Relaxed structures from a DFT study of these cases:
- HfCl4 adsorbed on a full inhibitor layer of trimethoxy(phenyl)silane (bound by SiPh(OMe)3 + H* → SiC8H11O2* + CH4O; 2.1 per nm²) on amorphous SiO2 with 4.1 OH per nm²
- the reaction O-H* + HfCl4 → O-HfCl3* + HCl at a full inhibitor layer of trimethoxy(phenyl)silane (bound by SiPh(OMe)3 + H* → SiC8H11O2* + CH4O; 2.1 per nm²) on amorphous SiO2 with 4.1 OH per nm²
- the reaction O-[C8H11O2Si]* + HfCl4 → O-HfCl3* + [C8H11O2Si]Cl at a full inhibitor layer of trimethoxy(phenyl)silane (bound by SiPh(OMe)3 + H* → SiC8H11O2* + CH4O; 2.1 per nm²) on amorphous SiO2 with 4.1 OH per nm²
- HfCl4 adsorbed on a full inhibitor layer of trimethoxy(phenyl)silane (bound by SiPh(OMe)3 + H* → SiC8H11O2* + CH4O; 2.1 per nm²), less one molecule per cell, on amorphous SiO2 with 4.1 OH per nm²
- the reaction O-H* + HfCl4 → O-HfCl3* + HCl at a full inhibitor layer of trimethoxy(phenyl)silane (bound by SiPh(OMe)3 + H* → SiC8H11O2* + CH4O; 2.1 per nm²), less one molecule per cell, on amorphous SiO2 with 4.1 OH per nm²
- the reaction O-[C8H11O2Si]* + HfCl4 → O-HfCl3* + [C8H11O2Si]Cl at a full inhibitor layer of trimethoxy(phenyl)silane (bound by SiPh(OMe)3 + H* → SiC8H11O2* + CH4O; 2.1 per nm²), less one molecule per cell, on amorphous SiO2 with 4.1 OH per nm²

They can include metastable forms and reference structures, such as a clean host or a free molecule. Learned potentials proposed many of the starting structures, and made any amorphous part.

A slab (C16Cl4H32HfO64Si31), relaxed in r2SCAN+rVV10 with the first 34 atoms held:
148
Lattice="12.0481 0 0 -0.1842 12.0409 0 0 0 27.5" pbc="T T F"
H 6.495 8.504 6
H 1.397 2.37 6.221
H 5.891 4.253 6.189
H 11.44 11.547 6.235
O 0.269 11.591 6.618
O 0.771 2.226 6.933
O 8.161 3.645 7.092
H 10.633 4.226 7.212
Si 6.606 3.958 7.436
Si 6.571 8.685 7.449
Si 0.771 0.764 7.654
O 7.192 10.182 7.743
H 2.94 4.14 7.884
Si 9.444 3.98 8.027
O 5.941 2.668 8.148
O 7.549 7.546 8.092
O 5.076 8.57 8.086
O 2.237 0.405 8.21
O 6.488 5.182 8.481
O 9.145 0.083 8.704
O 11.695 0.874 8.784
O 9.067 5.368 8.81
O 3.884 10.753 8.875
O 9.703 2.679 8.951
Si 7.654 6.183 8.968
Si 7.948 10.878 9
Si 3.326 0.06 9.347
Si 10.2 1.178 9.301
Si 4.285 9.267 9.312
O 8.806 9.659 9.647
O 2.968 8.441 9.835
O 6.863 11.426 10.101
O 5.329 9.28 10.562
O 2.308 11.819 10.685
Si 3.007 4.297 9.33
O 3.009 5.891 9.469
O 4.47 1.164 9.66
Si 5.364 2.516 9.67
O 4.371 3.742 9.993
O 1.785 3.607 10.148
O 7.326 6.453 10.525
Si 2.848 7.026 10.575
O 6.517 2.632 10.819
O 10.345 1.095 10.904
Si 9.187 9.478 11.213
O 1.4 6.807 11.276
O 10.676 10.024 11.428
O 11.711 3.268 11.563
O 4.129 7.036 11.582
Si 1.275 3.322 11.66
O 9.018 7.969 11.746
Si 7.094 11.487 11.711
O 9.031 3.162 11.797
Si 10.44 2.349 11.938
Si 4.981 8.398 11.921
O 7.96 0.858 12.028
Si 7.594 2.426 12.022
Si 7.687 7.066 11.971
Si 2.009 0.307 12.125
O 8.165 10.355 12.105
O 1.966 1.945 12.213
O 0.316 11.847 12.317
O 6.41 7.929 12.52
O 1.647 4.589 12.637
Si 1.13 6.138 12.731
Si 11.456 10.589 12.715
O 5.853 11.344 12.737
O 3.993 9.263 12.861
O 8.028 5.918 13.041
O 0.326 9.346 13.177
H 5.555 5.139 13.296
O 11.66 6.192 13.31
O 2.743 11.641 13.253
O 10.755 1.778 13.418
H 4.073 4.18 13.432
O 7.088 2.735 13.531
O 1.914 7.158 13.742
O 10.406 11.173 13.826
C 4.65 4.983 13.887
H 4.055 5.899 13.888
Si 3.361 10.298 13.943
Si 1.144 8.503 14.293
Si 10.282 0.616 14.427
Si 5.93 11.298 14.399
Si 8.567 5.656 14.546
O 9.311 4.22 14.575
H 7.98 10.384 14.649
O 8.736 0.871 14.747
O 2.257 9.517 14.839
Si 7.407 1.827 14.873
H 2.04 2.186 14.893
Si 11.277 6.579 14.868
O 7.062 10.278 14.911
O 4.525 10.738 14.942
O 6.199 0.762 14.966
O 9.684 6.783 14.958
H 2.071 3.942 15.167
O 4.973 4.592 15.22
O 0.011 7.949 15.313
H 9.479 3.87 15.471
C 1.882 2.971 15.629
O 7.363 5.788 15.601
O 11.188 0.748 15.811
O 11.861 5.442 15.845
H 11.741 1.602 15.881
O 0.51 2.893 16.077
O 7.606 2.648 16.224
Si 5.891 5.496 16.213
H 2.557 2.819 16.47
H 6.958 3.227 16.677
H 3.079 6.367 16.655
Cl 9.703 10.156 16.728
C 5.122 7.064 16.773
Si 11.876 4.182 16.854
Cl 1.599 11.907 16.931
C 3.738 7.175 16.965
H 7.011 8.086 17.002
O 10.353 3.663 17.101
C 5.94 8.133 17.168
O 6.16 4.476 17.484
C 3.192 8.31 17.549
Hf 11.43 11.476 17.608
H 2.12 8.394 17.684
C 5.393 9.264 17.756
H 8.954 4.96 17.924
H 4.134 4.518 18.04
C 4.02 9.349 17.956
H 6.039 10.086 18.042
C 9.521 4.068 18.199
H 0.376 6.742 18.225
H 5.021 3.026 18.41
H 8.831 3.255 18.404
C 5.094 4.114 18.37
C 0.776 4.623 18.364
H 3.586 10.233 18.406
H 1.375 2.595 18.803
C 0.856 5.953 18.797
Cl 10.853 1.052 19.081
C 1.42 3.632 19.119
H 10.127 4.272 19.084
Cl 0.04 9.831 19.157
H 5.31 4.503 19.365
C 1.557 6.285 19.949
C 2.119 3.963 20.271
H 1.616 7.32 20.263
C 2.187 5.289 20.686
H 2.611 3.186 20.846
H 2.735 5.547 21.585

A slab (C16H32O64Si31), relaxed in r2SCAN+rVV10 with the first 34 atoms held:
143
Lattice="12.0481 0 0 -0.1842 12.0409 0 0 0 30" pbc="T T F"
H 6.495 8.504 6
H 1.397 2.37 6.221
H 5.891 4.253 6.189
H 11.44 11.547 6.235
O 0.269 11.591 6.618
O 0.771 2.226 6.933
O 8.161 3.645 7.092
H 10.633 4.226 7.212
Si 6.606 3.958 7.436
Si 6.571 8.685 7.449
Si 0.771 0.764 7.654
O 7.192 10.182 7.744
H 2.94 4.14 7.884
Si 9.444 3.98 8.027
O 5.941 2.668 8.148
O 7.549 7.546 8.092
O 5.076 8.57 8.086
O 2.237 0.405 8.21
O 6.488 5.182 8.481
O 9.145 0.083 8.704
O 11.695 0.874 8.784
O 9.067 5.368 8.81
O 3.884 10.753 8.875
O 9.703 2.679 8.951
Si 7.654 6.183 8.968
Si 7.948 10.878 9.001
Si 3.326 0.06 9.346
Si 10.2 1.178 9.301
Si 4.285 9.267 9.312
O 8.806 9.659 9.647
O 2.968 8.441 9.835
O 6.863 11.426 10.101
O 5.329 9.28 10.562
O 2.308 11.819 10.685
Si 3.01 4.294 9.33
O 3.011 5.889 9.468
O 4.47 1.164 9.658
Si 5.363 2.514 9.668
O 4.377 3.744 9.991
O 1.795 3.592 10.147
O 7.302 6.46 10.517
Si 2.853 7.024 10.574
O 6.522 2.623 10.81
O 10.349 1.099 10.901
Si 9.178 9.468 11.22
O 1.414 6.799 11.288
O 10.665 9.992 11.484
O 11.722 3.284 11.561
O 4.135 7.039 11.581
Si 1.29 3.314 11.663
O 8.993 7.96 11.748
Si 7.091 11.5 11.705
O 9.033 3.167 11.77
Si 10.447 2.361 11.925
Si 4.975 8.403 11.923
O 7.96 0.864 12.043
Si 7.598 2.437 12.015
Si 7.659 7.06 11.967
Si 1.992 0.287 12.13
O 8.148 10.351 12.107
O 1.949 1.922 12.213
O 0.306 11.808 12.33
O 6.403 7.946 12.527
O 1.706 4.574 12.633
Si 1.18 6.12 12.746
O 5.833 11.357 12.71
Si 11.43 10.578 12.778
O 3.992 9.263 12.873
O 7.968 5.899 13.027
O 11.714 6.136 13.328
O 0.289 9.341 13.288
O 2.724 11.617 13.265
O 10.757 1.79 13.396
O 7.085 2.77 13.517
H 4.58 5.618 13.495
O 1.948 7.164 13.745
O 10.37 11.191 13.863
Si 3.358 10.288 13.96
Si 1.156 8.472 14.35
H 7.876 10.233 14.267
Si 5.933 11.338 14.366
Si 10.293 0.665 14.451
O 9.333 4.213 14.465
C 4.451 5.231 14.505
Si 8.581 5.651 14.503
H 5.065 4.329 14.614
H 3.408 4.968 14.669
O 8.745 0.95 14.776
O 6.196 0.795 14.937
Si 7.406 1.876 14.872
H 0.952 2.816 14.863
Si 11.281 6.513 14.872
O 9.694 6.793 14.868
O 2.28 9.495 14.89
O 7.122 10.362 14.852
O 4.538 10.759 14.938
H 2.724 2.723 14.974
H 9.928 4.039 15.203
O 0.059 7.837 15.367
O 4.814 6.242 15.454
C 1.801 2.796 15.551
O 7.43 5.73 15.605
O 11.225 0.891 15.759
O 11.619 5.268 15.842
H 1.702 1.922 16.197
O 7.507 2.71 16.225
H 5.324 8.831 16.213
O 1.864 3.988 16.336
Si 6.075 6.003 16.446
H 11.121 0.307 16.512
H 6.856 3.362 16.562
H 2.737 6.744 16.801
Si 0.567 4.687 17.021
H 9.991 2.761 17.101
C 5.777 8.701 17.187
O 5.931 4.583 17.274
H 3.897 4.175 17.501
C 6.209 7.434 17.587
H 9.827 4.434 17.683
C 2.203 6.904 17.735
H 5.579 10.776 17.694
O 11.74 3.593 17.84
C 10.324 3.474 17.858
C 5.917 9.8 18.024
C 4.797 4.298 18.105
C 1.163 6.045 18.112
H 3.384 8.619 18.249
H 5.009 3.375 18.643
C 2.577 7.964 18.551
H 10.021 3.103 18.838
H 4.638 5.107 18.823
C 6.783 7.293 18.857
H 7.125 6.317 19.19
C 0.517 6.276 19.332
C 6.486 9.643 19.282
H 11.766 5.612 19.649
C 6.918 8.388 19.7
C 1.92 8.181 19.758
H 6.596 10.499 19.939
C 0.89 7.335 20.15
H 2.216 9.008 20.392
H 7.361 8.265 20.682
H 0.38 7.498 21.093

A slab (C16H32O64Si31), relaxed in r2SCAN+rVV10 with the first 34 atoms held:
143
Lattice="12.0481 0 0 -0.1842 12.0409 0 0 0 30" pbc="T T F"
H 6.495 8.504 6
H 1.397 2.37 6.221
H 5.891 4.253 6.189
H 11.44 11.547 6.235
O 0.269 11.591 6.618
O 0.771 2.226 6.933
O 8.161 3.645 7.092
H 10.633 4.226 7.212
Si 6.606 3.958 7.436
Si 6.571 8.685 7.449
Si 0.771 0.764 7.654
O 7.192 10.182 7.744
H 2.94 4.14 7.884
Si 9.444 3.98 8.027
O 5.941 2.668 8.148
O 7.549 7.546 8.092
O 5.076 8.57 8.086
O 2.237 0.405 8.21
O 6.488 5.182 8.481
O 9.145 0.083 8.704
O 11.695 0.874 8.784
O 9.067 5.368 8.81
O 3.884 10.753 8.875
O 9.703 2.679 8.951
Si 7.654 6.183 8.968
Si 7.948 10.878 9.001
Si 3.326 0.06 9.346
Si 10.2 1.178 9.301
Si 4.285 9.267 9.312
O 8.806 9.659 9.647
O 2.968 8.441 9.835
O 6.863 11.426 10.101
O 5.329 9.28 10.562
O 2.308 11.819 10.685
Si 3.019 4.3 9.331
O 3.032 5.895 9.466
O 4.47 1.163 9.659
Si 5.367 2.51 9.67
O 4.383 3.741 9.995
O 1.8 3.619 10.158
O 7.316 6.457 10.52
Si 2.859 7.025 10.575
O 6.52 2.607 10.822
O 10.342 1.093 10.901
Si 9.194 9.477 11.21
O 1.408 6.798 11.268
O 10.675 10.031 11.444
O 11.709 3.276 11.53
O 4.133 7.038 11.59
Si 1.271 3.327 11.661
O 9.025 7.966 11.733
Si 7.098 11.485 11.707
O 9.028 3.167 11.775
Si 10.44 2.357 11.921
Si 4.982 8.398 11.926
Si 7.605 2.416 12.02
Si 7.688 7.073 11.96
Si 2.005 0.304 12.13
O 7.974 0.846 12.052
O 8.153 10.336 12.102
O 1.957 1.944 12.214
O 0.315 11.842 12.345
O 6.42 7.942 12.518
O 1.631 4.591 12.652
Si 1.135 6.151 12.731
O 5.854 11.337 12.729
Si 11.417 10.613 12.753
O 3.997 9.269 12.864
O 8.038 5.924 13.025
H 5.614 4.87 13.2
O 0.275 9.367 13.241
H 3.845 4.81 13.284
O 11.662 6.208 13.304
O 2.756 11.647 13.258
O 10.746 1.811 13.397
O 7.104 2.734 13.527
O 1.911 7.189 13.729
O 10.325 11.206 13.811
C 4.757 4.795 13.871
Si 3.379 10.304 13.948
Si 1.141 8.52 14.313
H 7.941 10.254 14.321
H 4.82 3.846 14.413
Si 5.963 11.298 14.386
Si 10.34 0.668 14.468
Si 8.54 5.744 14.553
O 9.214 4.283 14.669
O 4.725 5.904 14.77
O 8.807 0.998 14.871
Si 7.429 1.861 14.892
H 2.211 2.34 14.852
Si 11.277 6.585 14.859
O 9.691 6.847 14.931
O 2.263 9.538 14.855
O 7.151 10.319 14.868
O 4.558 10.738 14.943
O 6.247 0.755 14.958
H 2.336 4.022 15.399
O 0.045 7.918 15.352
H 9.418 3.964 15.567
O 7.315 6.008 15.557
O 11.337 0.692 15.729
C 2.075 3.005 15.704
O 11.789 5.403 15.821
H 11.863 1.505 15.868
Si 5.763 6.036 16.011
O 0.703 2.927 16.114
O 7.424 2.749 16.228
H 6.737 3.41 16.448
H 2.726 2.689 16.521
H 3.205 7.301 16.693
Si 11.944 4.164 16.828
C 5.332 7.571 16.922
O 5.67 4.675 16.952
O 10.436 3.606 17.094
C 3.99 7.925 17.111
H 7.37 8.177 17.271
C 6.324 8.413 17.436
H 3.686 4.781 17.612
C 3.649 9.081 17.799
H 10.527 1.703 17.934
H 0.677 6.808 17.933
H 2.606 9.357 17.909
C 4.68 4.491 17.962
H 8.989 2.573 18.089
C 10.07 2.676 18.124
C 5.984 9.572 18.122
H 4.665 3.435 18.232
C 0.823 4.695 18.332
C 4.647 9.903 18.307
H 6.764 10.227 18.493
C 1.063 6.047 18.604
H 4.925 5.085 18.845
H 4.384 10.816 18.829
H 1.199 2.679 19.005
H 10.381 3.056 19.1
C 1.354 3.735 19.205
C 1.806 6.428 19.715
H 2 7.477 19.902
C 2.091 4.114 20.319
C 2.318 5.463 20.573
H 2.495 3.361 20.985
H 2.902 5.761 21.435

A slab (C16H32O64Si31), relaxed in r2SCAN+rVV10 with the first 34 atoms held:
143
Lattice="12.0481 0 0 -0.1842 12.0409 0 0 0 30" pbc="T T F"
H 6.495 8.504 6
H 1.397 2.37 6.221
H 5.891 4.253 6.189
H 11.44 11.547 6.236
O 0.269 11.591 6.618
O 0.771 2.226 6.933
O 8.161 3.645 7.092
H 10.633 4.226 7.212
Si 6.606 3.958 7.436
Si 6.571 8.685 7.449
Si 0.771 0.764 7.654
O 7.192 10.182 7.744
H 2.94 4.14 7.884
Si 9.444 3.98 8.027
O 5.941 2.668 8.148
O 7.549 7.546 8.092
O 5.076 8.57 8.086
O 2.237 0.405 8.21
O 6.488 5.182 8.481
O 9.145 0.083 8.704
O 11.695 0.874 8.784
O 9.067 5.368 8.81
O 3.884 10.753 8.875
O 9.703 2.679 8.951
Si 7.654 6.183 8.968
Si 7.948 10.878 9.001
Si 3.326 0.06 9.346
Si 10.2 1.178 9.301
Si 4.285 9.267 9.312
O 8.806 9.659 9.647
O 2.968 8.441 9.835
O 6.863 11.426 10.101
O 5.329 9.28 10.562
O 2.308 11.819 10.685
Si 3.015 4.299 9.331
O 3.025 5.894 9.469
O 4.471 1.163 9.658
Si 5.366 2.511 9.669
O 4.379 3.74 9.995
O 1.794 3.616 10.153
O 7.322 6.454 10.523
Si 2.856 7.026 10.577
O 6.526 2.615 10.812
O 10.345 1.093 10.901
Si 9.196 9.48 11.211
O 1.405 6.803 11.272
O 10.678 10.033 11.438
O 11.713 3.27 11.549
O 4.132 7.037 11.589
Si 1.275 3.325 11.661
O 9.027 7.968 11.736
Si 7.098 11.488 11.707
O 9.035 3.164 11.787
Si 10.445 2.347 11.936
Si 4.983 8.397 11.926
O 7.972 0.85 12.043
Si 7.605 2.42 12.014
Si 7.69 7.075 11.962
Si 2.009 0.305 12.13
O 8.154 10.339 12.102
O 1.967 1.945 12.211
O 0.317 11.848 12.346
O 6.421 7.943 12.517
O 1.643 4.595 12.644
Si 1.141 6.152 12.735
Si 11.422 10.615 12.747
O 5.855 11.344 12.729
O 4 9.269 12.864
O 8.039 5.931 13.035
H 5.593 4.836 13.21
O 0.29 9.371 13.226
H 3.824 4.86 13.307
O 11.673 6.194 13.326
O 2.761 11.647 13.256
O 10.752 1.792 13.411
O 7.086 2.744 13.513
O 1.916 7.192 13.731
O 10.324 11.195 13.805
C 4.739 4.82 13.889
Si 3.384 10.306 13.948
Si 1.147 8.528 14.307
H 7.94 10.27 14.31
Si 5.961 11.31 14.388
Si 10.314 0.648 14.474
H 4.763 3.884 14.457
Si 8.556 5.737 14.555
O 9.244 4.278 14.66
O 8.777 1.002 14.833
H 1.532 2.12 14.842
O 4.765 5.954 14.755
Si 7.408 1.872 14.879
Si 11.29 6.594 14.875
O 9.701 6.844 14.941
O 2.27 9.54 14.856
O 7.159 10.343 14.868
O 4.562 10.737 14.943
O 6.222 0.771 14.958
H 1.93 3.802 15.238
O 0.045 7.941 15.345
H 9.386 3.935 15.559
O 7.35 5.976 15.588
C 1.651 2.832 15.658
O 11.267 0.624 15.763
O 11.812 5.439 15.865
Si 5.788 6.055 16.009
H 11.582 1.476 16.12
O 7.421 2.775 16.205
H 2.434 2.481 16.332
O 0.408 2.908 16.362
H 6.715 3.413 16.428
H 3.258 7.354 16.71
O 5.638 4.692 16.942
C 5.391 7.601 16.915
Si 11.814 4.274 16.98
H 3.553 4.604 17.046
C 4.055 7.971 17.115
H 7.439 8.189 17.238
O 10.287 3.798 17.306
C 6.397 8.436 17.414
C 4.436 4.431 17.668
H 9.108 5.44 17.825
C 3.734 9.136 17.798
H 0.752 6.937 17.896
H 2.696 9.425 17.917
H 4.45 3.387 17.982
C 6.078 9.602 18.096
C 9.416 4.468 18.222
H 8.534 3.844 18.346
C 4.747 9.95 18.292
C 0.727 4.852 18.444
H 4.374 5.073 18.549
H 6.868 10.251 18.455
C 1.067 6.198 18.626
H 4.499 10.869 18.809
H 9.91 4.613 19.186
H 0.925 2.866 19.265
C 1.167 3.917 19.392
C 1.818 6.599 19.726
H 2.086 7.641 19.847
C 1.917 4.316 20.491
C 2.241 5.659 20.658
H 2.252 3.582 21.214
H 2.832 5.972 21.511

A slab (C16H32O64Si31), relaxed in r2SCAN+rVV10 with the first 34 atoms held:
143
Lattice="12.0481 0 0 -0.1842 12.0409 0 0 0 30" pbc="T T F"
H 6.495 8.504 6
H 1.397 2.37 6.221
H 5.891 4.253 6.189
H 11.44 11.547 6.235
O 0.269 11.591 6.618
O 0.771 2.226 6.933
O 8.161 3.645 7.092
H 10.633 4.226 7.212
Si 6.606 3.958 7.436
Si 6.571 8.685 7.449
Si 0.771 0.764 7.654
O 7.192 10.182 7.744
H 2.94 4.14 7.884
Si 9.444 3.98 8.027
O 5.941 2.668 8.148
O 7.549 7.546 8.092
O 5.076 8.57 8.086
O 2.237 0.405 8.21
O 6.488 5.182 8.481
O 9.145 0.083 8.704
O 11.695 0.874 8.784
O 9.067 5.368 8.81
O 3.884 10.753 8.875
O 9.703 2.679 8.951
Si 7.654 6.183 8.968
Si 7.948 10.878 9.001
Si 3.326 0.06 9.346
Si 10.2 1.178 9.301
Si 4.285 9.267 9.312
O 8.806 9.659 9.647
O 2.968 8.441 9.835
O 6.863 11.426 10.101
O 5.329 9.28 10.562
O 2.308 11.819 10.685
Si 3.008 4.294 9.326
O 3.02 5.889 9.462
O 4.472 1.162 9.66
Si 5.36 2.515 9.666
O 4.37 3.739 9.992
O 1.785 3.592 10.129
O 7.309 6.453 10.521
Si 2.851 7.022 10.568
O 6.52 2.635 10.804
O 10.344 1.102 10.9
Si 9.178 9.477 11.223
O 1.401 6.797 11.258
O 11.712 3.283 11.548
O 10.657 10.012 11.508
Si 1.278 3.312 11.643
O 4.126 7.036 11.584
O 8.998 7.966 11.74
Si 7.091 11.498 11.709
O 9.026 3.178 11.79
Si 10.438 2.363 11.924
Si 4.972 8.399 11.92
O 7.962 0.867 12.016
Si 7.593 2.434 12.006
Si 7.666 7.068 11.967
Si 1.989 0.287 12.126
O 8.145 10.352 12.112
O 1.944 1.923 12.197
O 0.307 11.807 12.334
O 6.4 7.942 12.523
O 1.693 4.575 12.61
Si 1.162 6.121 12.715
O 5.849 11.369 12.741
Si 11.432 10.583 12.803
O 3.994 9.27 12.865
O 7.986 5.928 13.048
O 11.697 6.139 13.295
O 0.279 9.334 13.303
O 2.72 11.62 13.266
O 10.743 1.8 13.395
O 7.053 2.731 13.509
H 4.986 5.445 13.504
O 1.943 7.156 13.711
O 10.412 11.207 13.916
Si 3.348 10.283 13.953
H 3.452 4.974 14.269
Si 1.154 8.452 14.347
C 4.517 5.103 14.428
Si 5.923 11.316 14.398
Si 10.309 0.681 14.479
H 7.927 10.306 14.464
Si 8.539 5.725 14.557
O 8.73 0.912 14.729
H 1.03 2.764 14.693
H 2.802 2.776 14.748
H 4.951 4.136 14.705
O 9.208 4.261 14.677
Si 7.398 1.83 14.846
Si 11.292 6.478 14.857
O 9.717 6.809 14.873
O 2.281 9.476 14.882
O 7.075 10.314 14.91
O 4.517 10.75 14.946
O 6.183 0.775 14.99
C 1.899 2.746 15.356
O 0.086 7.789 15.372
H 8.929 3.77 15.468
O 4.693 6.074 15.463
O 7.362 5.948 15.623
O 11.173 0.856 15.827
O 11.68 5.215 15.771
H 1.881 1.814 15.927
H 11.197 1.737 16.237
O 7.586 2.722 16.171
O 1.91 3.873 16.237
H 4.835 8.667 16.254
H 6.928 3.365 16.533
Si 5.976 5.983 16.45
Si 0.536 4.465 16.884
O 6.006 4.521 17.228
C 5.268 8.581 17.242
H 2.845 6.261 17.35
O 11.63 3.215 17.386
H 4 3.96 17.393
C 5.869 7.38 17.635
H 4.759 10.592 17.772
C 4.899 4.044 18.007
C 5.221 9.669 18.103
H 0.923 1.812 18.163
C 2.17 6.368 18.195
C 0.995 5.607 18.252
H 5.173 3.064 18.395
C 0.029 2.369 18.455
H 11.279 1.661 18.673
H 4.702 4.723 18.84
C 6.415 7.294 18.922
H 3.39 7.856 19.143
H 6.889 6.373 19.247
C 2.479 7.273 19.203
H 0.249 2.956 19.349
C 0.132 5.793 19.339
H 11.253 5.229 19.395
C 5.764 9.566 19.378
C 6.359 8.378 19.789
H 5.727 10.414 20.053
C 0.439 6.697 20.348
C 1.616 7.433 20.281
H 6.783 8.298 20.784
H 1.86 8.137 21.068
H 11.808 6.83 21.182

A slab (C16Cl4H32HfO64Si31), relaxed in r2SCAN+rVV10 with the first 34 atoms held:
148
Lattice="12.0481 0 0 -0.1842 12.0409 0 0 0 27.5" pbc="T T F"
H 6.495 8.504 6
H 1.397 2.37 6.221
H 5.891 4.253 6.189
H 11.44 11.547 6.235
O 0.269 11.591 6.618
O 0.771 2.226 6.933
O 8.161 3.645 7.092
H 10.633 4.226 7.212
Si 6.606 3.958 7.436
Si 6.571 8.685 7.449
Si 0.771 0.764 7.654
O 7.192 10.182 7.743
H 2.94 4.14 7.884
Si 9.444 3.98 8.027
O 5.941 2.668 8.148
O 7.549 7.546 8.092
O 5.076 8.57 8.086
O 2.237 0.405 8.21
O 6.488 5.182 8.481
O 9.145 0.083 8.704
O 11.695 0.874 8.784
O 9.067 5.368 8.81
O 3.884 10.753 8.875
O 9.703 2.679 8.951
Si 7.654 6.183 8.968
Si 7.948 10.878 9
Si 3.326 0.06 9.347
Si 10.2 1.178 9.301
Si 4.285 9.267 9.312
O 8.806 9.659 9.647
O 2.968 8.441 9.835
O 6.863 11.426 10.101
O 5.329 9.28 10.562
O 2.308 11.819 10.685
Si 3.021 4.297 9.326
O 3.045 5.892 9.46
O 4.471 1.16 9.658
Si 5.361 2.51 9.658
O 4.38 3.737 9.996
O 1.8 3.601 10.136
O 7.308 6.45 10.521
Si 2.858 7.022 10.566
O 6.541 2.614 10.767
O 10.359 1.109 10.9
O 1.402 6.786 11.242
Si 9.168 9.475 11.228
O 11.724 3.301 11.537
O 10.64 10.019 11.531
Si 1.29 3.32 11.649
O 4.121 7.045 11.597
O 8.997 7.962 11.745
Si 7.096 11.514 11.707
O 9.037 3.189 11.751
Si 10.45 2.381 11.911
Si 4.98 8.4 11.927
O 7.991 0.872 12.018
Si 7.61 2.44 11.969
Si 7.669 7.055 11.969
Si 1.981 0.286 12.128
O 8.121 10.342 12.111
O 1.942 1.923 12.201
O 0.298 11.812 12.347
O 6.406 7.93 12.526
O 1.704 4.582 12.62
Si 1.168 6.128 12.707
O 5.85 11.427 12.74
Si 11.391 10.617 12.83
O 4.029 9.284 12.887
O 7.996 5.902 13.034
O 11.702 6.14 13.288
O 2.712 11.613 13.263
O 10.747 1.841 13.391
O 7.03 2.781 13.44
O 0.216 9.372 13.383
H 4.983 5.298 13.612
O 1.933 7.191 13.685
O 10.338 11.269 13.898
Si 3.362 10.293 13.964
H 3.426 5.051 14.441
Si 1.142 8.466 14.358
H 7.944 10.366 14.434
Si 5.931 11.368 14.392
Si 10.285 0.746 14.489
O 9.247 4.179 14.545
Si 8.568 5.656 14.527
C 4.5 5.131 14.577
O 8.725 1.076 14.78
Si 7.38 1.98 14.829
H 1.167 2.738 14.766
H 2.934 2.798 14.904
Si 11.308 6.449 14.857
O 9.725 6.743 14.905
O 2.29 9.477 14.885
O 7.106 10.402 14.905
O 4.522 10.815 14.944
O 6.188 0.845 14.989
H 4.875 4.193 15.003
H 9.871 4.045 15.269
O 4.752 6.237 15.45
O 0.106 7.746 15.389
C 2.003 2.781 15.47
O 7.384 5.817 15.589
O 11.661 5.133 15.728
O 11.198 0.86 15.805
H 1.978 1.887 16.097
O 7.237 2.941 16.084
H 11.207 1.7 16.298
O 1.948 3.96 16.279
H 5.376 1.208 16.442
Si 6.065 6.238 16.397
H 4.143 8.408 16.845
Si 0.528 4.462 16.908
H 2.301 6.792 17.072
C 6.191 7.863 17.229
C 5.077 8.706 17.308
O 11.7 3.15 17.368
H 3.793 4.745 17.523
O 5.87 4.974 17.532
Cl 4.97 1.655 17.628
H 8.286 7.669 17.715
C 7.404 8.297 17.782
C 5.164 9.937 17.946
Hf 7.322 3.288 18.019
C 1.756 6.74 18.012
H 4.295 10.584 17.992
H 0.068 1.322 18.23
Cl 9.033 4.888 18.199
C 4.569 5.09 18.203
C 0.865 5.682 18.244
Cl 8.651 1.355 18.351
C 7.492 9.533 18.408
C 0.038 2.374 18.516
H 4.407 6.133 18.477
C 6.37 10.35 18.499
H 2.656 8.532 18.778
H 8.437 9.866 18.819
H 1.021 2.674 18.888
C 1.961 7.723 18.97
H 6.443 11.314 18.988
H 4.602 4.486 19.103
H 11.339 2.506 19.298
C 0.187 5.644 19.468
H 11.523 4.852 19.67
Cl 6.418 3.246 20.235
C 1.281 7.664 20.181
C 0.394 6.624 20.43
H 1.443 8.431 20.929
H 11.908 6.577 21.371
